Relaxed surfaces of Hf5O2 (C2/c)

Miller indices refer to the conventional cell with roughly a = 14.1 Å, b = 5.6 Å, c = 6.0 Å, beta = 104.8°. A slab's termination, or an adsorbate's site, needn't be the most stable one. Unless it was free, the lattice is the bulk crystal's, which may come from another functional.

A (100) slab with H added as an adsorbate (HHf20O8), relaxed in RPBE with the first 20 atoms held:
29
Lattice="5.6915 0 0 0 6.0889 0 0 0 27.341" pbc="T T F"
Hf 0.39 2.268 6.446
Hf 5.302 5.312 6.446
O 4.306 1.133 6.816
O 1.385 4.177 6.816
Hf 2.396 0.156 7.521
Hf 3.296 3.201 7.521
Hf 5.197 0.944 9.014
Hf 0.495 3.989 9.014
Hf 2.365 1.79 10.349
Hf 3.326 4.835 10.349
O 4.289 0.704 11.072
O 1.403 3.749 11.072
Hf 5.211 2.676 11.738
Hf 0.481 5.721 11.738
Hf 3.327 0.432 13.103
Hf 2.365 3.476 13.103
O 4.248 2.404 13.769
O 1.443 5.448 13.769
Hf 0.48 1.318 14.492
Hf 5.211 4.362 14.492
Hf 3.319 2.176 15.827
Hf 2.34 5.183 15.824
Hf 5.193 6.009 17.301
Hf 0.408 2.979 17.373
O 4.183 1.975 18.04
O 1.406 5.023 17.995
Hf 2.383 0.823 18.358
Hf 3.192 3.869 18.402
H 1.706 2.592 19.169

A (100) slab with H added as an adsorbate (HHf20O8), relaxed in RPBE with the first 20 atoms held:
29
Lattice="5.6915 0 0 0 6.0889 0 0 0 27.341" pbc="T T F"
Hf 0.39 2.268 6.446
Hf 5.302 5.312 6.446
O 4.306 1.133 6.816
O 1.385 4.177 6.816
Hf 2.396 0.156 7.521
Hf 3.296 3.201 7.521
Hf 5.197 0.944 9.014
Hf 0.495 3.989 9.014
Hf 2.365 1.79 10.349
Hf 3.326 4.835 10.349
O 4.289 0.704 11.072
O 1.403 3.749 11.072
Hf 5.211 2.676 11.738
Hf 0.481 5.721 11.738
Hf 3.327 0.432 13.103
Hf 2.365 3.476 13.103
O 4.248 2.404 13.769
O 1.443 5.448 13.769
Hf 0.48 1.318 14.492
Hf 5.211 4.362 14.492
Hf 3.348 2.143 15.818
Hf 2.353 5.2 15.82
Hf 0.471 2.978 17.295
Hf 5.303 5.985 17.37
O 4.224 1.983 17.99
O 1.503 4.995 18.02
Hf 2.516 0.826 18.404
Hf 3.3 3.912 18.369
H 0.609 1.258 18.626

A (100) slab with OH added as an adsorbate (HHf20O9), relaxed in RPBE with the first 20 atoms held:
30
Lattice="5.6915 0 0 0 6.0889 0 0 0 27.341" pbc="T T F"
Hf 0.39 2.268 6.446
Hf 5.302 5.312 6.446
O 4.306 1.133 6.816
O 1.385 4.177 6.816
Hf 2.396 0.156 7.521
Hf 3.296 3.201 7.521
Hf 5.197 0.944 9.014
Hf 0.495 3.989 9.014
Hf 2.365 1.79 10.349
Hf 3.326 4.835 10.349
O 4.289 0.704 11.072
O 1.403 3.749 11.072
Hf 5.211 2.676 11.738
Hf 0.481 5.721 11.738
Hf 3.327 0.432 13.103
Hf 2.365 3.476 13.103
O 4.248 2.404 13.769
O 1.443 5.448 13.769
Hf 0.48 1.318 14.492
Hf 5.211 4.362 14.492
Hf 2.365 5.208 15.825
Hf 3.348 2.164 15.851
Hf 0.47 2.998 17.239
Hf 5.292 6.039 17.346
O 4.307 1.976 17.917
O 1.515 5.023 18.035
Hf 2.501 0.825 18.525
Hf 3.276 3.838 18.464
O 2.842 2.357 20.066
H 2.133 2.545 20.7

A (510) slab with H added as an adsorbate (HHf30O12), relaxed in RPBE with the first 27 atoms held:
43
Lattice="6.0889 0 0 -1.8139 15.7994 0 0 0 22.4739" pbc="T T F"
O 4.233 3.734 6.465
O 1.141 1.111 7.268
Hf -0.047 3.078 7.297
O 3.69 10.731 7.275
Hf 0.912 6.395 7.405
Hf 1.757 9.599 7.425
Hf 5.302 0.048 7.466
Hf 3.081 2.345 7.53
Hf 2.655 12.709 7.464
Hf 4.028 5.428 7.66
Hf 4.831 8.793 7.83
Hf -0.338 11.841 7.831
Hf 0.461 15 7.815
O 0.69 8.196 8.776
O 2.39 14.478 8.783
Hf 1.754 4.422 9.632
Hf 2.678 7.572 9.729
Hf 0.964 1.253 9.757
Hf 3.481 10.756 9.823
Hf 4.359 13.936 9.829
O 3.742 5.59 9.917
Hf 4.838 3.553 10.145
O -0.634 11.899 10.057
Hf 3.958 0.437 10.217
Hf -0.373 6.733 10.151
Hf 0.43 9.917 10.245
Hf 1.354 13.067 10.342
O 0.699 3.023 11.206
O 2.408 9.289 11.209
Hf 3.457 5.624 12.118
Hf 4.371 8.692 12.146
Hf 2.641 2.491 12.153
Hf -0.909 12.066 12.313
Hf 0.027 15.146 12.444
Hf 5.703 1.635 12.513
Hf 0.44 4.773 12.524
Hf 1.347 7.914 12.549
Hf 2.204 11.107 12.569
O 3.775 0.58 12.707
O -0.597 6.775 12.704
Hf 3.155 14.409 12.679
H 1.85 6.066 13.397
O -1.124 13.756 13.509

A (510) slab with H added as an adsorbate (HHf30O12), relaxed in RPBE with the first 27 atoms held:
43
Lattice="6.0889 0 0 -1.8139 15.7994 0 0 0 22.4739" pbc="T T F"
O 4.233 3.734 6.465
O 1.141 1.111 7.268
Hf -0.047 3.078 7.297
O 3.69 10.731 7.275
Hf 0.912 6.395 7.405
Hf 1.757 9.599 7.425
Hf 5.302 0.048 7.466
Hf 3.081 2.345 7.53
Hf 2.655 12.709 7.464
Hf 4.028 5.428 7.66
Hf 4.831 8.793 7.83
Hf -0.338 11.841 7.831
Hf 0.461 15 7.815
O 0.69 8.196 8.776
O 2.39 14.478 8.783
Hf 1.754 4.422 9.632
Hf 2.678 7.572 9.729
Hf 0.964 1.253 9.757
Hf 3.481 10.756 9.823
Hf 4.359 13.936 9.829
O 3.742 5.59 9.917
Hf 4.838 3.553 10.145
O -0.634 11.899 10.057
Hf 3.958 0.437 10.217
Hf -0.373 6.733 10.151
Hf 0.43 9.917 10.245
Hf 1.354 13.067 10.342
O 0.719 3.011 11.158
O 2.419 9.293 11.199
Hf 3.445 5.655 12.139
Hf 4.365 8.696 12.144
Hf 2.636 2.505 12.155
Hf -0.916 12.06 12.313
Hf 0.027 15.14 12.441
Hf 5.691 1.666 12.531
Hf 0.443 4.78 12.533
Hf 1.356 7.888 12.548
Hf 2.198 11.099 12.565
O 3.793 0.578 12.689
O -0.571 6.746 12.686
Hf 3.162 14.418 12.68
H 0.912 2.981 13.549
O -1.122 13.753 13.509

A (510) slab with H added as an adsorbate (HHf30O12), relaxed in RPBE with the first 27 atoms held:
43
Lattice="6.0889 0 0 -1.8139 15.7994 0 0 0 22.4739" pbc="T T F"
O 4.233 3.734 6.465
O 1.141 1.111 7.268
Hf -0.047 3.078 7.297
O 3.69 10.731 7.275
Hf 0.912 6.395 7.405
Hf 1.757 9.599 7.425
Hf 5.302 0.048 7.466
Hf 3.081 2.345 7.53
Hf 2.655 12.709 7.464
Hf 4.028 5.428 7.66
Hf 4.831 8.793 7.83
Hf -0.338 11.841 7.831
Hf 0.461 15 7.815
O 0.69 8.196 8.776
O 2.39 14.478 8.783
Hf 1.754 4.422 9.632
Hf 2.678 7.572 9.729
Hf 0.964 1.253 9.757
Hf 3.481 10.756 9.823
Hf 4.359 13.936 9.829
O 3.742 5.59 9.917
Hf 4.838 3.553 10.145
O -0.634 11.899 10.057
Hf 3.958 0.437 10.217
Hf -0.373 6.733 10.151
Hf 0.43 9.917 10.245
Hf 1.354 13.067 10.342
O 0.724 3.007 11.23
O 2.414 9.294 11.199
Hf 4.362 8.699 12.139
Hf 2.64 2.479 12.203
Hf 3.41 5.63 12.15
Hf -0.921 12.059 12.312
Hf 0.024 15.135 12.443
Hf 5.695 1.622 12.504
Hf 0.451 4.797 12.515
Hf 1.344 7.885 12.534
Hf 2.196 11.097 12.57
O 3.77 0.585 12.702
O -0.607 6.731 12.663
Hf 3.153 14.405 12.677
H 2.285 4.223 13.269
O -1.129 13.748 13.511

A (510) slab with OH added as an adsorbate (HHf30O13), relaxed in RPBE with the first 27 atoms held:
44
Lattice="6.0889 0 0 -1.8139 15.7994 0 0 0 22.4739" pbc="T T F"
O 4.233 3.734 6.465
O 1.141 1.111 7.268
Hf -0.047 3.078 7.297
O 3.69 10.731 7.275
Hf 0.912 6.395 7.405
Hf 1.757 9.599 7.425
Hf 5.302 0.048 7.466
Hf 3.081 2.345 7.53
Hf 2.655 12.709 7.464
Hf 4.028 5.428 7.66
Hf 4.831 8.793 7.83
Hf -0.338 11.841 7.831
Hf 0.461 15 7.815
O 0.69 8.196 8.776
O 2.39 14.478 8.783
Hf 1.754 4.422 9.632
Hf 2.678 7.572 9.729
Hf 0.964 1.253 9.757
Hf 3.481 10.756 9.823
Hf 4.359 13.936 9.829
O 3.742 5.59 9.917
Hf 4.838 3.553 10.145
O -0.634 11.899 10.057
Hf 3.958 0.437 10.217
Hf -0.373 6.733 10.151
Hf 0.43 9.917 10.245
Hf 1.354 13.067 10.342
O 0.707 2.997 11.204
O 2.413 9.309 11.218
Hf 3.442 5.639 12.146
Hf 2.646 2.475 12.156
Hf 4.363 8.706 12.156
Hf -0.848 12.022 12.265
Hf -0.071 15.123 12.423
Hf 5.715 1.608 12.517
Hf 0.451 4.771 12.513
Hf 1.342 7.884 12.545
O 3.788 0.516 12.693
O -0.587 6.76 12.697
Hf 2.164 11.085 12.675
Hf 3.047 14.338 12.7
O -1.081 13.648 13.49
O 2.539 12.597 14.093
H 3.169 12.438 14.819

A (510) slab with OH added as an adsorbate (HHf30O13), relaxed in RPBE with the first 27 atoms held:
44
Lattice="6.0889 0 0 -1.8139 15.7994 0 0 0 22.4739" pbc="T T F"
O 4.233 3.734 6.465
O 1.141 1.111 7.268
Hf -0.047 3.078 7.297
O 3.69 10.731 7.275
Hf 0.912 6.395 7.405
Hf 1.757 9.599 7.425
Hf 5.302 0.048 7.466
Hf 3.081 2.345 7.53
Hf 2.655 12.709 7.464
Hf 4.028 5.428 7.66
Hf 4.831 8.793 7.83
Hf -0.338 11.841 7.831
Hf 0.461 15 7.815
O 0.69 8.196 8.776
O 2.39 14.478 8.783
Hf 1.754 4.422 9.632
Hf 2.678 7.572 9.729
Hf 0.964 1.253 9.757
Hf 3.481 10.756 9.823
Hf 4.359 13.936 9.829
O 3.742 5.59 9.917
Hf 4.838 3.553 10.145
O -0.634 11.899 10.057
Hf 3.958 0.437 10.217
Hf -0.373 6.733 10.151
Hf 0.43 9.917 10.245
Hf 1.354 13.067 10.342
O 0.713 3.007 11.188
O 2.409 9.298 11.226
Hf 3.422 5.616 12.125
Hf 4.372 8.691 12.101
Hf 2.646 2.499 12.154
Hf -0.898 12.11 12.301
Hf 0.036 15.164 12.432
Hf 5.703 1.64 12.504
Hf 0.453 4.765 12.519
Hf 1.294 7.871 12.58
Hf 2.185 11.179 12.575
O 3.783 0.579 12.72
O -0.598 6.746 12.68
Hf 3.148 14.411 12.691
O -1.115 13.789 13.506
O 2.573 9.265 13.735
H 2.713 9.234 14.695

A (510) slab with OH added as an adsorbate (HHf30O13), relaxed in RPBE with the first 27 atoms held:
44
Lattice="6.0889 0 0 -1.8139 15.7994 0 0 0 22.4739" pbc="T T F"
O 4.233 3.734 6.465
O 1.141 1.111 7.268
Hf -0.047 3.078 7.297
O 3.69 10.731 7.275
Hf 0.912 6.395 7.405
Hf 1.757 9.599 7.425
Hf 5.302 0.048 7.466
Hf 3.081 2.345 7.53
Hf 2.655 12.709 7.464
Hf 4.028 5.428 7.66
Hf 4.831 8.793 7.83
Hf -0.338 11.841 7.831
Hf 0.461 15 7.815
O 0.69 8.196 8.776
O 2.39 14.478 8.783
Hf 1.754 4.422 9.632
Hf 2.678 7.572 9.729
Hf 0.964 1.253 9.757
Hf 3.481 10.756 9.823
Hf 4.359 13.936 9.829
O 3.742 5.59 9.917
Hf 4.838 3.553 10.145
O -0.634 11.899 10.057
Hf 3.958 0.437 10.217
Hf -0.373 6.733 10.151
Hf 0.43 9.917 10.245
Hf 1.354 13.067 10.342
O 0.693 3.023 11.194
O 2.401 9.292 11.194
Hf 2.637 2.467 12.138
Hf 3.479 5.625 12.105
Hf 4.372 8.717 12.116
Hf -0.913 12.061 12.31
Hf 0.021 15.138 12.439
Hf 5.703 1.639 12.519
Hf 0.436 4.747 12.537
Hf 1.351 7.945 12.57
Hf 2.193 11.105 12.574
O 3.771 0.578 12.709
O -0.68 6.78 12.659
Hf 3.153 14.406 12.679
O -1.127 13.75 13.509
O 1.773 6.099 13.739
H 1.99 5.98 14.679

A (112) slab with H added as an adsorbate (HHf30O12), relaxed in RPBE with the first 27 atoms held:
43
Lattice="7.652 0 0 -2.7899 12.6041 0 0 0 22.4004" pbc="T T F"
O 0.952 5.241 6.515
O 1.299 1.145 7.224
O 4.779 6.268 7.274
Hf 2.513 6.377 7.278
Hf -1.667 11.527 7.35
Hf 6.695 1.408 7.378
Hf 4.582 3.998 7.405
Hf 0.448 9.006 7.454
Hf 1.406 3.476 7.57
Hf -0.611 6.02 7.639
Hf 2.927 11.127 7.745
Hf 3.502 1.026 7.787
Hf 4.955 8.538 7.793
O 5.105 2.277 8.709
O -1.187 9.862 8.749
Hf 1.113 1.052 9.748
Hf 6.701 3.616 9.684
Hf 2.498 8.669 9.704
Hf 0.406 11.151 9.725
Hf 4.574 6.136 9.757
O -0.845 5.876 9.891
O 2.679 10.96 10.009
Hf 4.912 10.7 10.144
Hf 5.575 0.616 10.217
Hf 3.51 3.179 10.152
Hf 1.428 5.685 10.176
Hf -0.664 8.167 10.196
O 7.155 1.957 11.204
O 3.01 6.961 11.173
Hf 1.115 3.216 12.111
Hf -1.059 5.706 12.133
Hf 4.528 8.307 12.109
Hf 3.224 0.753 12.315
Hf 2.443 10.824 12.262
Hf 0.048 0.227 12.497
Hf 5.59 2.811 12.526
Hf 1.369 7.857 12.45
Hf 3.472 5.32 12.551
Hf -0.673 10.46 12.634
O 4.708 10.561 12.63
O 3.313 3.082 12.668
H 5.271 4.678 13.419
O 0.883 11.605 13.392

A (112) slab with H added as an adsorbate (HHf30O12), relaxed in RPBE with the first 27 atoms held:
43
Lattice="7.652 0 0 -2.7899 12.6041 0 0 0 22.4004" pbc="T T F"
O 0.952 5.241 6.515
O 1.299 1.145 7.224
O 4.779 6.268 7.274
Hf 2.513 6.377 7.278
Hf -1.667 11.527 7.35
Hf 6.695 1.408 7.378
Hf 4.582 3.998 7.405
Hf 0.448 9.006 7.454
Hf 1.406 3.476 7.57
Hf -0.611 6.02 7.639
Hf 2.927 11.127 7.745
Hf 3.502 1.026 7.787
Hf 4.955 8.538 7.793
O 5.105 2.277 8.709
O -1.187 9.862 8.749
Hf 1.113 1.052 9.748
Hf 6.701 3.616 9.684
Hf 2.498 8.669 9.704
Hf 0.406 11.151 9.725
Hf 4.574 6.136 9.757
O -0.845 5.876 9.891
O 2.679 10.96 10.009
Hf 4.912 10.7 10.144
Hf 5.575 0.616 10.217
Hf 3.51 3.179 10.152
Hf 1.428 5.685 10.176
Hf -0.664 8.167 10.196
O 3.028 6.978 11.131
O 7.168 1.954 11.192
Hf 1.114 3.211 12.111
Hf 4.531 8.287 12.104
Hf -1.074 5.686 12.157
Hf 3.221 0.756 12.324
Hf 2.428 10.806 12.263
Hf 0.034 0.229 12.491
Hf 5.584 2.829 12.53
Hf 1.387 7.819 12.463
Hf 3.491 5.303 12.557
Hf -0.69 10.441 12.629
O 4.698 10.571 12.628
O 3.328 3.1 12.656
O 0.867 11.597 13.38
H 3.117 7.153 13.526

A (112) slab with H added as an adsorbate (HHf30O12), relaxed in RPBE with the first 27 atoms held:
43
Lattice="7.652 0 0 -2.7899 12.6041 0 0 0 22.4004" pbc="T T F"
O 0.952 5.241 6.515
O 1.299 1.145 7.224
O 4.779 6.268 7.274
Hf 2.513 6.377 7.278
Hf -1.667 11.527 7.35
Hf 6.695 1.408 7.378
Hf 4.582 3.998 7.405
Hf 0.448 9.006 7.454
Hf 1.406 3.476 7.57
Hf -0.611 6.02 7.639
Hf 2.927 11.127 7.745
Hf 3.502 1.026 7.787
Hf 4.955 8.538 7.793
O 5.105 2.277 8.709
O -1.187 9.862 8.749
Hf 1.113 1.052 9.748
Hf 6.701 3.616 9.684
Hf 2.498 8.669 9.704
Hf 0.406 11.151 9.725
Hf 4.574 6.136 9.757
O -0.845 5.876 9.891
O 2.679 10.96 10.009
Hf 4.912 10.7 10.144
Hf 5.575 0.616 10.217
Hf 3.51 3.179 10.152
Hf 1.428 5.685 10.176
Hf -0.664 8.167 10.196
O 7.171 1.967 11.244
O 3.02 6.975 11.152
Hf 4.534 8.301 12.1
Hf 1.11 3.222 12.169
Hf -1.09 5.661 12.162
Hf 3.213 0.74 12.335
Hf 2.435 10.811 12.266
Hf 1.373 7.84 12.439
Hf 0.048 0.204 12.487
Hf 5.552 2.854 12.521
Hf 3.494 5.313 12.532
O 3.325 3.075 12.643
Hf -0.671 10.457 12.626
O 4.707 10.565 12.632
H -0.494 3.932 13.289
O 0.886 11.594 13.403

A (112) slab with OH added as an adsorbate (HHf30O13), relaxed in RPBE with the first 27 atoms held:
44
Lattice="7.652 0 0 -2.7899 12.6041 0 0 0 22.4004" pbc="T T F"
O 0.952 5.241 6.515
O 1.299 1.145 7.224
O 4.779 6.268 7.274
Hf 2.513 6.377 7.278
Hf -1.667 11.527 7.35
Hf 6.695 1.408 7.378
Hf 4.582 3.998 7.405
Hf 0.448 9.006 7.454
Hf 1.406 3.476 7.57
Hf -0.611 6.02 7.639
Hf 2.927 11.127 7.745
Hf 3.502 1.026 7.787
Hf 4.955 8.538 7.793
O 5.105 2.277 8.709
O -1.187 9.862 8.749
Hf 1.113 1.052 9.748
Hf 6.701 3.616 9.684
Hf 2.498 8.669 9.704
Hf 0.406 11.151 9.725
Hf 4.574 6.136 9.757
O -0.845 5.876 9.891
O 2.679 10.96 10.009
Hf 4.912 10.7 10.144
Hf 5.575 0.616 10.217
Hf 3.51 3.179 10.152
Hf 1.428 5.685 10.176
Hf -0.664 8.167 10.196
O 7.152 1.952 11.183
O 3.009 6.959 11.164
Hf 1.124 3.194 12.086
Hf -1.034 5.726 12.125
Hf 4.521 8.317 12.096
Hf 3.223 0.75 12.303
Hf 2.44 10.826 12.259
Hf 0.045 0.228 12.497
Hf 1.364 7.843 12.455
Hf 5.617 2.783 12.551
O 3.272 3.053 12.614
Hf 3.456 5.334 12.564
Hf -0.674 10.454 12.641
O 4.706 10.56 12.632
O 0.879 11.602 13.392
O 5.232 4.618 13.743
H 5.451 4.819 14.668

A (112) slab with OH added as an adsorbate (HHf30O13), relaxed in RPBE with the first 27 atoms held:
44
Lattice="7.652 0 0 -2.7899 12.6041 0 0 0 22.4004" pbc="T T F"
O 0.952 5.241 6.515
O 1.299 1.145 7.224
O 4.779 6.268 7.274
Hf 2.513 6.377 7.278
Hf -1.667 11.527 7.35
Hf 6.695 1.408 7.378
Hf 4.582 3.998 7.405
Hf 0.448 9.006 7.454
Hf 1.406 3.476 7.57
Hf -0.611 6.02 7.639
Hf 2.927 11.127 7.745
Hf 3.502 1.026 7.787
Hf 4.955 8.538 7.793
O 5.105 2.277 8.709
O -1.187 9.862 8.749
Hf 1.113 1.052 9.748
Hf 6.701 3.616 9.684
Hf 2.498 8.669 9.704
Hf 0.406 11.151 9.725
Hf 4.574 6.136 9.757
O -0.845 5.876 9.891
O 2.679 10.96 10.009
Hf 4.912 10.7 10.144
Hf 5.575 0.616 10.217
Hf 3.51 3.179 10.152
Hf 1.428 5.685 10.176
Hf -0.664 8.167 10.196
O 3.012 6.967 11.149
O 7.164 1.962 11.197
Hf 1.129 3.22 12.089
Hf -1.127 5.746 12.147
Hf 4.534 8.284 12.107
Hf 3.212 0.711 12.265
Hf 2.442 10.801 12.251
Hf 0.041 0.18 12.519
Hf 5.521 2.828 12.542
Hf 1.38 7.827 12.45
O 3.319 3.069 12.644
Hf 3.473 5.315 12.558
Hf -0.661 10.429 12.647
O 4.714 10.573 12.601
O 0.895 11.587 13.386
O -0.429 2.037 13.703
H -0.295 2.167 14.655

A (112) slab with OH added as an adsorbate (HHf30O13), relaxed in RPBE with the first 27 atoms held:
44
Lattice="7.652 0 0 -2.7899 12.6041 0 0 0 22.4004" pbc="T T F"
O 0.952 5.241 6.515
O 1.299 1.145 7.224
O 4.779 6.268 7.274
Hf 2.513 6.377 7.278
Hf -1.667 11.527 7.35
Hf 6.695 1.408 7.378
Hf 4.582 3.998 7.405
Hf 0.448 9.006 7.454
Hf 1.406 3.476 7.57
Hf -0.611 6.02 7.639
Hf 2.927 11.127 7.745
Hf 3.502 1.026 7.787
Hf 4.955 8.538 7.793
O 5.105 2.277 8.709
O -1.187 9.862 8.749
Hf 1.113 1.052 9.748
Hf 6.701 3.616 9.684
Hf 2.498 8.669 9.704
Hf 0.406 11.151 9.725
Hf 4.574 6.136 9.757
O -0.845 5.876 9.891
O 2.679 10.96 10.009
Hf 4.912 10.7 10.144
Hf 5.575 0.616 10.217
Hf 3.51 3.179 10.152
Hf 1.428 5.685 10.176
Hf -0.664 8.167 10.196
O 7.177 1.951 11.181
O 3.021 6.996 11.169
Hf 1.154 3.169 12.091
Hf 4.518 8.324 12.102
Hf -1.049 5.714 12.234
Hf 3.234 0.72 12.347
Hf 2.471 10.812 12.25
Hf 0.047 0.235 12.495
Hf 5.592 2.794 12.524
Hf 3.559 5.282 12.524
Hf 1.382 7.668 12.579
Hf -0.688 10.449 12.563
O 4.717 10.573 12.614
O 3.335 3.077 12.671
O 0.901 11.525 13.381
O 0.056 6.602 13.902
H -0.512 7.113 14.505
